Relaxed surfaces of Mg2AgGaS4 (Pmn21)

Miller indices refer to the conventional cell with roughly a = 7.9 Å, b = 6.8 Å, c = 6.5 Å. A slab's termination, or an adsorbate's site, needn't be the most stable one. Unless it was free, the lattice is the bulk crystal's, which may come from another functional.

A (110) slab (4 Ag, 4 Ga, 8 Mg and 16 S atoms), relaxed in r2SCAN+rVV10:
32
Lattice="6.4698 0 0 0 10.4999 0 0 0 23.8495" pbc="T T F"
S 0.667 2.548 7.185
S 4.072 10.277 7.634
Ag 2.991 1.998 7.759
Mg 6.275 0.538 8.081
S 0.767 6.023 8.453
Ga 0.099 3.899 8.869
Mg 3.087 5.94 8.911
S 4.246 3.868 8.99
S 1.021 9.647 9.62
Ga 3.307 9.741 9.657
Mg 0.044 7.512 10.237
S 4.073 7.649 10.233
S 0.855 3.14 10.921
Mg 3.301 2.931 11.044
S 3.972 0.618 11.371
Ag 0.051 0.749 11.368
Ag 3.286 6.663 12.481
S 0.737 6.794 12.479
Mg 0.066 4.481 12.806
S 4.09 4.272 12.928
S 0.838 10.263 13.616
Mg 3.279 10.4 13.613
Ga 0.072 8.171 14.192
S 4.256 8.265 14.229
Mg 6.322 1.472 14.939
S 1.011 3.545 14.86
Ga 3.333 3.513 14.981
S 4.002 1.389 15.397
Mg 3.041 6.874 15.769
Ag 6.226 5.414 16.09
S 0.837 7.635 16.216
S 3.902 4.864 16.664

A (010) slab (4 Ag, 4 Ga, 8 Mg and 16 S atoms), relaxed in r2SCAN+rVV10:
32
Lattice="6.4698 0 0 0 8.0526 0 0 0 25.9235" pbc="T T F"
S 3.725 0 7
S 4.201 4.026 7.395
Ag 6.006 0 7.823
Ga 6.275 4.026 8.009
Mg 3.34 1.903 8.317
Mg 3.34 6.15 8.317
S 0.831 2.124 8.468
S 0.831 5.928 8.468
S 4.09 1.875 10.699
S 4.09 6.177 10.699
Mg 0.062 2 10.825
Mg 0.062 6.053 10.825
S 1.052 0 11.723
Ga 3.335 0 11.735
Ag 3.288 4.026 11.83
S 0.75 4.026 11.998
S 3.985 0 13.925
Ag 0.053 0 14.093
Ga 0.1 4.026 14.189
S 4.287 4.026 14.2
Mg 3.297 2.026 15.099
Mg 3.297 6.026 15.099
S 0.855 2.151 15.224
S 0.855 5.902 15.224
S 4.066 1.902 17.456
S 4.066 6.151 17.456
Mg 0.105 2.123 17.607
Mg 0.105 5.929 17.607
Ga 3.041 0 17.915
Ag 2.771 4.026 18.101
S 0.966 0 18.528
S 0.49 4.026 18.924

A (100) slab (4 Ag, 4 Ga, 8 Mg and 16 S atoms), relaxed in r2SCAN+rVV10 with the first 16 atoms held:
32
Lattice="6.4698 0 0 0 6.7383 0 0 0 28.6403" pbc="T T F"
S 3.917 0.977 11.226
Ag 6.462 1.107 11.226
S 0.964 5.465 11.226
Ga 3.239 5.544 11.226
S 4.029 4.507 13.091
Mg 3.237 2.196 13.226
Mg 0.002 4.542 13.253
S 0.794 2.232 13.388
Ga 0.004 1.194 15.253
S 4.199 1.274 15.253
Ag 3.227 5.631 15.253
S 0.682 5.762 15.253
S 0.794 2.232 17.118
Mg 3.237 2.196 17.279
Mg 0.002 4.542 17.253
S 4.029 4.507 17.414
S 4.2 1.44 7.065
S 0.627 5.713 7.127
Ga 6.2 0.872 7.693
Ag 3.007 6.089 7.686
S 0.831 2.246 9.075
Mg 3.287 2.189 9.173
Mg 0.021 4.546 9.157
S 4.042 4.511 9.375
S 3.949 0.976 19.279
S 0.94 5.5 19.278
Ga 3.236 5.539 19.3
Ag 0.097 1.271 19.408
Mg 6.306 4.077 20.896
Mg 2.894 2.373 20.96
S 3.963 4.535 21.198
S 0.705 2.07 21.702

A (120) slab (8 Ag, 8 Ga, 16 Mg and 32 S atoms), relaxed in r2SCAN+rVV10:
64
Lattice="6.4698 0 0 0 17.458 0 0 0 26.1836" pbc="T T F"
S 4.193 1.475 7.192
S 0.731 3.707 7.409
Ga 6.279 1.753 7.81
S 4.069 8.178 7.792
Mg 3.053 3.431 7.939
S 0.717 10.934 8.225
S 3.8 15.098 8.303
Mg 6.256 8.784 8.497
Ag 3.072 10.308 8.654
S 0.821 0.16 8.922
Mg 3.343 17.299 8.881
Ag 6.051 15.247 9.164
S 4.064 4.881 9.499
S 1.015 6.966 9.517
Mg 0.023 4.789 9.551
Ga 3.299 7.082 9.562
Ga 0.104 11.654 10.245
Mg 3.34 13.927 10.301
S 4.284 11.675 10.401
S 0.899 13.76 10.629
S 4.059 0.825 11.064
Mg 0.04 0.965 11.147
Ag 3.251 3.229 11.302
S 0.706 3.313 11.392
S 3.98 7.854 11.599
Ag 0.063 7.869 11.762
Mg 3.304 10.18 12.035
S 0.861 10.297 11.954
S 4.076 14.855 12.537
Mg 0.049 14.695 12.7
S 1.02 16.939 12.755
Ga 3.302 16.962 12.776
Ga 0.067 4.211 13.407
S 4.255 4.233 13.429
Mg 3.284 6.477 13.484
S 0.841 6.317 13.646
Mg 0.069 10.992 14.148
S 4.096 10.875 14.23
Ag 3.298 13.303 14.422
S 0.745 13.319 14.585
S 3.941 0.401 14.792
Ag 0.016 0.486 14.881
Mg 3.275 2.749 15.037
S 0.824 2.889 15.12
S 4.134 7.413 15.554
S 1.049 9.497 15.783
Mg 0.105 7.245 15.883
Ga 3.339 9.518 15.938
Ga 0.064 14.09 16.622
Mg 3.258 16.384 16.632
S 4.25 14.207 16.667
S 0.829 16.291 16.685
Ag 2.816 5.925 17.019
S 4.056 3.554 17.262
Mg 0.108 3.873 17.302
Ag 6.307 10.865 17.53
Mg 3.021 12.388 17.687
S 0.565 6.074 17.881
S 3.951 10.239 17.959
Mg 6.288 0.283 18.244
Ga 3.044 1.961 18.373
S 0.834 12.994 18.392
S 3.966 0.007 18.775
S 0.958 2.239 18.992
